Relaxed structures from a DFT study of an N vacancy in a stack of amorphous Ta2O5 between TiN(001) electrodes

They can include metastable forms and reference structures, such as a clean host or a free molecule. Learned potentials proposed many of the starting structures, and made any amorphous part.

A periodic cell (N64O100Ta40Ti65), relaxed in r2SCAN:
269
Lattice="10.79 0 0 0 10.79 0 -0.1678 -0.109 26.7477" pbc="T T T"
Ti 10.093 0.858 0.04
N 1.406 1.344 0.017
N 5.567 2.141 -0.001
N 3.062 3.811 0.024
Ti 5.122 4.253 0.029
N 0.576 5.479 0.043
Ti 2.701 5.833 0.015
Ti 8.464 9.274 0.038
N 10.498 9.637 0
Ti 5.963 0.051 0.08
N 8.036 0.488 0.069
Ti 7.639 2.572 0.074
N 7.199 4.658 0.065
N 4.711 6.293 0.079
Ti 6.696 6.656 0.069
Ti 0.141 7.552 0.061
Ti 4.257 8.408 0.093
Ti 1.784 10.123 0.085
N 3.87 10.47 0.121
Ti 9.693 3.019 2.024
Ti 8.871 7.112 2.023
Ti 6.343 8.812 2.047
N 10.108 0.921 2.118
N 3.466 1.751 2.108
Ti 5.551 2.142 2.137
N 7.617 2.569 2.138
N 0.983 3.413 2.091
Ti 3.047 3.816 2.147
N 5.131 4.229 2.112
Ti 7.21 4.636 2.141
N 9.28 5.065 2.111
Ti 0.564 5.481 2.113
N 2.637 5.886 2.109
N 6.782 6.725 2.093
N 0.151 7.557 2.122
Ti 2.226 7.965 2.1
N 8.443 9.208 2.083
Ti 10.515 9.635 2.119
N 1.8 10.054 2.134
N 5.959 0.086 2.157
Ti 8.035 0.505 2.162
Ti 1.4 1.343 2.151
Ti 4.702 6.297 2.153
N 4.287 8.387 2.159
Ti 3.87 10.483 2.165
N 1.384 1.333 4.231
Ti 7.637 2.578 4.235
N 9.695 2.996 4.204
Ti 0.959 3.402 4.237
N 3.045 3.822 4.226
Ti 5.122 4.247 4.246
N 7.207 4.657 4.22
Ti 2.627 5.897 4.245
N 4.71 6.319 4.234
Ti 6.791 6.745 4.212
N 8.864 7.141 4.198
Ti 0.126 7.568 4.195
N 2.215 7.972 4.232
N 6.377 8.799 4.228
Ti 8.448 9.208 4.212
Ti 1.793 10.042 4.219
Ti 5.969 0.068 4.279
N 8.035 0.497 4.257
Ti 10.104 0.914 4.25
Ti 3.462 1.75 4.274
N 5.542 2.158 4.252
Ti 9.283 5.07 4.276
N 0.557 5.488 4.254
Ti 4.312 8.388 4.259
N 10.516 9.628 4.27
N 3.881 10.462 4.281
Ti 1.39 1.322 6.308
Ti 5.554 2.146 6.3
Ti 3.035 3.823 6.31
N 5.118 4.242 6.329
Ti 7.203 4.654 6.299
N 9.267 5.069 6.348
Ti 4.703 6.346 6.32
Ti 8.856 7.148 6.349
N 0.143 7.556 6.345
Ti 2.209 7.973 6.349
N 1.806 10.047 6.336
N 5.964 0.088 6.405
Ti 8.03 0.498 6.356
N 10.105 0.915 6.379
N 3.464 1.755 6.369
N 7.613 2.575 6.381
Ti 9.667 2.995 6.354
N 0.958 3.411 6.36
Ti 0.549 5.51 6.392
N 2.635 5.902 6.359
N 6.785 6.737 6.355
N 4.303 8.393 6.394
Ti 6.395 8.821 6.37
N 8.447 9.213 6.382
Ti 10.523 9.599 6.443
Ti 3.89 10.461 6.402
Ti 5.103 4.389 8.333
N 7.18 4.645 8.332
N 1.376 1.35 8.418
Ti 3.305 1.838 8.408
Ti 0.953 3.366 8.448
N 3.026 3.833 8.382
Ti 9.2 5.061 8.396
Ti 2.668 5.872 8.415
N 8.853 7.134 8.436
N 2.225 7.957 8.416
Ti 1.802 10.041 8.428
Ti 6.107 0.017 8.492
N 8.069 0.506 8.483
Ti 10.085 0.972 8.469
Ti 7.727 2.639 8.482
N 9.699 2.994 8.48
N 4.694 6.329 8.467
Ti 6.782 6.713 8.502
Ti 0.171 7.527 8.481
Ti 4.319 8.316 8.506
N 6.396 8.782 8.494
Ti 8.408 9.17 8.543
N 10.507 9.626 8.498
N 3.906 10.49 8.512
N 0.556 5.454 8.577
O 4.875 4.085 10.33
O 5.805 0.305 10.434
O 3.674 1.746 10.396
O 6.699 6.2 10.45
Ta 5.723 2.281 10.499
O 9.353 5.115 10.522
O 1.815 10.025 10.515
Ta 3.683 10.566 10.515
O 0.263 7.508 10.599
Ta 10.67 9.486 10.559
O 10.397 0.796 10.665
O 7.394 3.247 10.654
O 0.866 3.429 10.665
Ta 0.521 5.569 10.688
O 2.529 5.646 10.717
O 4.288 8.709 10.68
O 8.678 9.221 10.692
Ta 7.72 5.198 11.558
Ta 4.091 5.072 11.729
Ta 0.425 2.027 11.903
O 8.237 6.976 12.34
O 5.523 2.029 12.4
O 4.511 6.742 12.362
O 4.308 10.582 12.514
O 6.029 4.638 12.608
O 0.176 5.306 12.604
O 10.339 9.333 12.575
O 1.486 0.676 12.656
Ta 8.331 8.796 12.658
Ta 4.307 8.584 12.755
O 6.364 9.193 12.761
O 9.734 2.514 12.949
O 2.44 8.812 12.969
O 8.031 0.158 13.144
O 3.398 4.057 13.07
Ta 6.082 0.461 13.257
O 8.369 4.571 13.536
O 1.227 3.155 13.601
Ta 1.095 9.919 13.873
Ta 10.396 4.247 14.072
O 7.102 2.223 14.28
Ta 6.608 4.186 14.431
O 8.692 8.529 14.528
O 10.384 0.26 14.568
O 4.485 8.2 14.607
Ta 8.809 1.224 14.704
Ta 2.712 3.825 14.906
O 6.116 6.016 14.886
O 0.529 8.407 14.94
O 5.516 0.072 14.97
O 9.97 5.933 15.052
O 4.912 3.617 15.268
O 3.356 5.623 15.323
O 2.12 10.528 15.336
O 9.505 2.93 15.504
O 0.948 4.26 15.667
Ta 9.853 7.601 15.754
O 2.886 2.201 15.854
Ta 4.695 6.844 15.909
O 7.895 0.268 15.991
O 7.173 4.159 16.421
O 8.128 7.37 16.848
Ta 6.077 10.598 16.833
Ta 2.171 0.782 16.942
O 0.513 1.601 16.948
O 5.451 8.735 16.978
O 5.792 1.709 17.212
Ta 10.373 3.354 17.32
Ta 5.524 3.516 17.326
O 3.343 7.354 17.279
O 5.67 5.859 17.428
O 9.281 4.954 17.533
O -0.042 7.767 17.53
O 4.096 10.702 17.472
Ta 7.62 5.864 17.71
O 3.69 3.854 17.767
O 1.883 9.751 17.895
Ta 3.681 8.89 18.228
O 1.011 4.054 18.279
O 10.08 10.233 18.444
O 7.229 10.449 18.367
O 9.518 2.638 18.795
O 2.335 1.569 18.857
Ta 0.455 8.782 19.035
O 6.099 3.698 19.111
Ta 2.574 3.739 19.294
O 7.798 6.392 19.521
O 2.434 8.175 19.726
O 4.969 8.912 19.655
Ta 8.6 10.335 19.666
O 2.746 5.41 19.996
O 9.423 8.559 19.995
O 0.367 7.077 20.277
O 6.027 1.058 20.387
O 1.042 10.362 20.365
O 3.845 2.818 20.505
O 9.746 4.824 20.53
Ta 2.129 0.962 20.722
O 9.232 0.965 20.722
Ta 9.296 6.628 20.709
Ta 9.426 2.907 20.78
O 1.218 2.953 20.803
Ta 5.728 2.888 20.95
O 7.371 9.582 20.941
Ta 5.541 10.08 21.008
O 3.667 0.036 21.119
O 7.681 3.16 21.128
Ta 2.178 6.85 21.241
O 5.603 4.522 22.076
O 3.822 6.508 22.123
O 1.118 5.425 22.228
O 8.882 6.822 22.487
O 1.508 1.325 22.616
O 9.994 2.992 22.638
O 5.513 1.973 22.684
O 1.845 8.063 22.679
O 5.455 9.239 22.678
O 10.342 9.817 22.738
Ta 1.355 3.649 22.789
O 3.119 3.911 23.039
Ta 4.638 5.35 23.438
Ta 0.465 0.114 23.715
O 5.855 6.687 24.2
Ta 5.4 1.915 24.539
Ta 9.025 6.948 24.487
O 7.875 8.54 24.47
Ta 5.899 8.765 24.494
Ta 9.341 3.023 24.631
O 0.677 3.417 24.605
O 9.017 4.997 24.579
Ta 2.116 7.807 24.573
O 9.928 1.051 24.702
O 7.494 2.473 24.692
O 2.835 6.037 24.65
O 0.055 7.39 24.668
O 5.858 -0.029 24.77
O 3.585 1.597 24.787
O 5.108 3.946 24.755
O 3.962 8.458 24.756
O 1.606 9.811 24.765
N 8.682 7.038 26.606
N 6.166 8.66 26.639
Ti 3.255 1.616 26.677
N 9.535 2.892 26.671
Ti 0.891 3.341 26.712
Ti 9.094 4.967 26.726
N 2.041 7.857 26.706

A periodic cell (N64O100Ta40Ti65), relaxed in r2SCAN:
269
Lattice="10.79 0 0 0 10.79 0 -0.1678 -0.109 26.7477" pbc="T T T"
N 1.405 1.36 0.036
N 5.567 2.156 0.013
N 3.062 3.827 0.043
Ti 2.705 5.85 0.037
N 10.497 9.654 0.018
Ti 5.962 0.069 0.1
N 8.036 0.505 0.091
Ti 10.095 0.875 0.058
Ti 7.639 2.589 0.091
Ti 5.123 4.268 0.051
N 7.199 4.675 0.084
N 0.574 5.495 0.059
N 4.711 6.313 0.095
Ti 6.696 6.674 0.093
Ti 0.141 7.571 0.074
Ti 4.257 8.421 0.111
Ti 8.46 9.29 0.062
Ti 1.785 10.139 0.101
N 3.87 10.487 0.143
Ti 9.691 3.036 2.041
Ti 8.873 7.132 2.041
N 10.107 0.94 2.137
N 3.466 1.77 2.131
N 0.983 3.431 2.109
N 5.13 4.249 2.139
N 9.28 5.085 2.126
Ti 0.566 5.501 2.13
N 2.637 5.906 2.128
N 6.781 6.745 2.114
N 0.151 7.576 2.139
Ti 2.221 7.984 2.122
Ti 6.345 8.833 2.073
N 8.442 9.228 2.105
Ti 10.513 9.653 2.136
N 5.957 0.106 2.18
Ti 8.033 0.526 2.186
Ti 1.402 1.36 2.175
Ti 5.546 2.162 2.153
N 7.614 2.589 2.159
Ti 3.046 3.835 2.167
Ti 7.208 4.657 2.163
Ti 4.701 6.313 2.171
N 4.287 8.406 2.178
N 1.799 10.072 2.152
Ti 3.87 10.502 2.187
N 9.691 3.017 4.221
N 7.204 4.678 4.238
Ti 6.783 6.77 4.236
N 8.862 7.163 4.214
Ti 0.127 7.587 4.217
Ti 8.443 9.235 4.232
Ti 1.796 10.065 4.242
Ti 5.961 0.089 4.303
N 8.031 0.52 4.28
Ti 10.105 0.936 4.274
N 1.385 1.353 4.252
Ti 3.461 1.774 4.296
N 5.541 2.179 4.285
Ti 7.636 2.596 4.255
Ti 0.955 3.423 4.26
N 3.044 3.842 4.254
Ti 5.123 4.266 4.263
Ti 9.279 5.089 4.288
N 0.557 5.51 4.271
Ti 2.632 5.916 4.257
N 4.707 6.339 4.265
N 2.214 7.992 4.252
Ti 4.308 8.406 4.282
N 6.374 8.824 4.254
N 10.514 9.648 4.288
N 3.879 10.484 4.306
Ti 1.384 1.347 6.326
Ti 5.553 2.194 6.348
Ti 3.038 3.847 6.35
Ti 7.2 4.683 6.315
N 5.963 0.113 6.449
Ti 8.02 0.517 6.379
N 10.101 0.937 6.401
N 3.462 1.783 6.401
N 7.616 2.601 6.407
Ti 9.671 3.021 6.369
N 0.958 3.433 6.376
N 5.116 4.266 6.366
N 9.268 5.098 6.357
Ti 0.55 5.529 6.409
N 2.632 5.923 6.386
Ti 4.696 6.363 6.361
N 6.779 6.762 6.377
Ti 8.852 7.174 6.364
N 0.142 7.579 6.359
Ti 2.211 7.99 6.368
N 4.299 8.414 6.424
Ti 6.388 8.838 6.393
N 8.443 9.238 6.405
N 1.805 10.068 6.357
Ti 3.892 10.488 6.434
Ti 10.521 9.623 6.463
N 7.19 4.676 8.34
N 1.377 1.367 8.44
Ti 3.271 1.884 8.446
N 3.032 3.861 8.439
Ti 5.11 4.407 8.395
Ti 9.199 5.1 8.399
N 2.228 7.981 8.439
Ti 1.793 10.045 8.447
Ti 6.11 -0.006 8.544
N 8.03 0.558 8.524
Ti 10.095 0.99 8.494
Ti 7.75 2.674 8.498
N 9.68 3.02 8.497
Ti 0.914 3.385 8.465
Ti 2.665 5.894 8.472
N 4.692 6.34 8.527
Ti 6.776 6.77 8.513
N 8.851 7.156 8.457
Ti 0.163 7.549 8.486
N 6.388 8.824 8.541
N 10.506 9.65 8.51
N 3.896 10.544 8.546
O 5.549 2.291 8.59
N 0.546 5.476 8.577
Ti 4.298 8.32 8.552
Ti 8.427 9.179 8.572
O 5.753 0.444 10.488
O 3.537 1.812 10.458
O 9.329 5.111 10.515
O 6.663 6.2 10.452
O 1.834 10.04 10.524
O 7.358 3.218 10.583
O 0.258 7.51 10.602
O 4.265 8.717 10.637
Ta 10.693 9.494 10.564
Ta 3.709 10.637 10.553
O 10.4 0.792 10.666
Ta 5.605 2.515 10.732
O 0.839 3.436 10.658
Ta 0.513 5.57 10.691
O 2.501 5.649 10.675
O 8.686 9.224 10.696
Ta 4.099 4.967 11.566
Ta 7.729 5.26 11.578
Ta 0.447 2.019 11.905
O 4.579 6.648 12.243
O 8.254 6.972 12.336
O 5.356 2.002 12.531
O 6.037 4.497 12.476
O 4.289 10.503 12.53
O 0.16 5.293 12.601
O 10.351 9.315 12.575
O 1.486 0.644 12.664
Ta 4.313 8.465 12.673
Ta 8.345 8.816 12.656
O 6.361 9.145 12.705
O 9.738 2.485 12.934
O 3.397 4.061 12.984
O 2.441 8.727 12.952
O 8.025 0.104 13.132
Ta 6.058 0.394 13.237
O 1.234 3.134 13.547
O 8.351 4.545 13.523
Ta 1.131 9.868 13.854
Ta 10.39 4.219 14.061
O 7.111 2.164 14.228
Ta 6.577 4.118 14.375
O 4.509 8.129 14.548
O 8.69 8.506 14.519
O 10.389 0.215 14.556
Ta 8.821 1.181 14.693
Ta 2.728 3.792 14.831
O 6.071 5.936 14.8
O 5.544 -0.011 14.949
O 0.527 8.375 14.934
O 9.966 5.901 15.047
O 4.881 3.566 15.23
O 3.337 5.588 15.281
O 2.134 10.485 15.327
O 9.507 2.888 15.488
O 0.952 4.212 15.623
Ta 9.852 7.572 15.744
O 2.87 2.173 15.819
Ta 4.682 6.797 15.862
O 7.902 0.236 15.988
O 7.155 4.112 16.363
O 8.116 7.316 16.819
Ta 6.088 10.559 16.826
Ta 2.187 0.761 16.919
O 0.517 1.563 16.939
O 5.452 8.707 16.963
O 5.783 1.673 17.177
O 3.341 7.33 17.241
Ta 10.387 3.311 17.303
Ta 5.523 3.481 17.298
O 5.672 5.82 17.374
O 9.266 4.896 17.51
O -0.062 7.748 17.527
O 4.094 10.672 17.454
Ta 7.616 5.814 17.69
O 3.696 3.826 17.761
O 1.879 9.726 17.885
O 1.019 4.04 18.248
Ta 3.675 8.859 18.205
O 10.073 10.22 18.448
O 7.224 10.434 18.371
O 9.551 2.611 18.799
O 2.338 1.549 18.851
Ta 0.448 8.767 19.026
O 6.108 3.668 19.079
Ta 2.573 3.724 19.28
O 7.802 6.365 19.498
O 4.955 8.904 19.643
O 2.429 8.148 19.71
Ta 8.596 10.321 19.673
O 2.73 5.395 19.989
O 9.415 8.545 19.996
O 0.358 7.067 20.277
O 6.023 1.047 20.399
O 1.038 10.342 20.364
O 3.854 2.822 20.495
O 9.749 4.813 20.527
Ta 2.119 0.947 20.714
O 9.224 0.952 20.732
Ta 9.286 6.614 20.705
O 1.216 2.941 20.797
Ta 9.434 2.895 20.777
Ta 5.731 2.884 20.949
O 7.359 9.562 20.938
Ta 5.529 10.068 21
O 3.66 0.032 21.121
O 7.684 3.156 21.106
Ta 2.171 6.836 21.236
O 5.608 4.523 22.073
O 3.817 6.496 22.112
O 1.115 5.413 22.227
O 8.883 6.811 22.488
O 1.505 1.322 22.615
O 9.989 2.989 22.643
O 5.516 1.988 22.694
O 1.851 8.052 22.683
O 5.445 9.249 22.683
Ta 1.355 3.639 22.791
O 10.341 9.819 22.756
O 3.118 3.91 23.043
Ta 4.638 5.35 23.435
Ta 0.462 0.122 23.728
O 5.835 6.703 24.191
Ta 9.024 6.958 24.492
O 7.864 8.538 24.464
Ta 5.892 8.777 24.496
Ta 5.399 1.929 24.55
Ta 9.342 3.032 24.642
O 0.678 3.422 24.61
O 9.018 5.007 24.595
Ta 2.113 7.815 24.578
O 9.926 1.06 24.717
O 7.494 2.486 24.707
O 2.836 6.052 24.659
O 0.055 7.403 24.678
O 5.856 -0.018 24.785
O 3.584 1.612 24.804
O 5.107 3.961 24.766
O 3.958 8.476 24.775
O 1.606 9.822 24.778
N 8.681 7.056 26.617
N 6.165 8.677 26.65
Ti 3.255 1.635 26.696
N 9.535 2.909 26.684
Ti 0.889 3.356 26.728
Ti 9.094 4.985 26.743
N 2.043 7.874 26.722
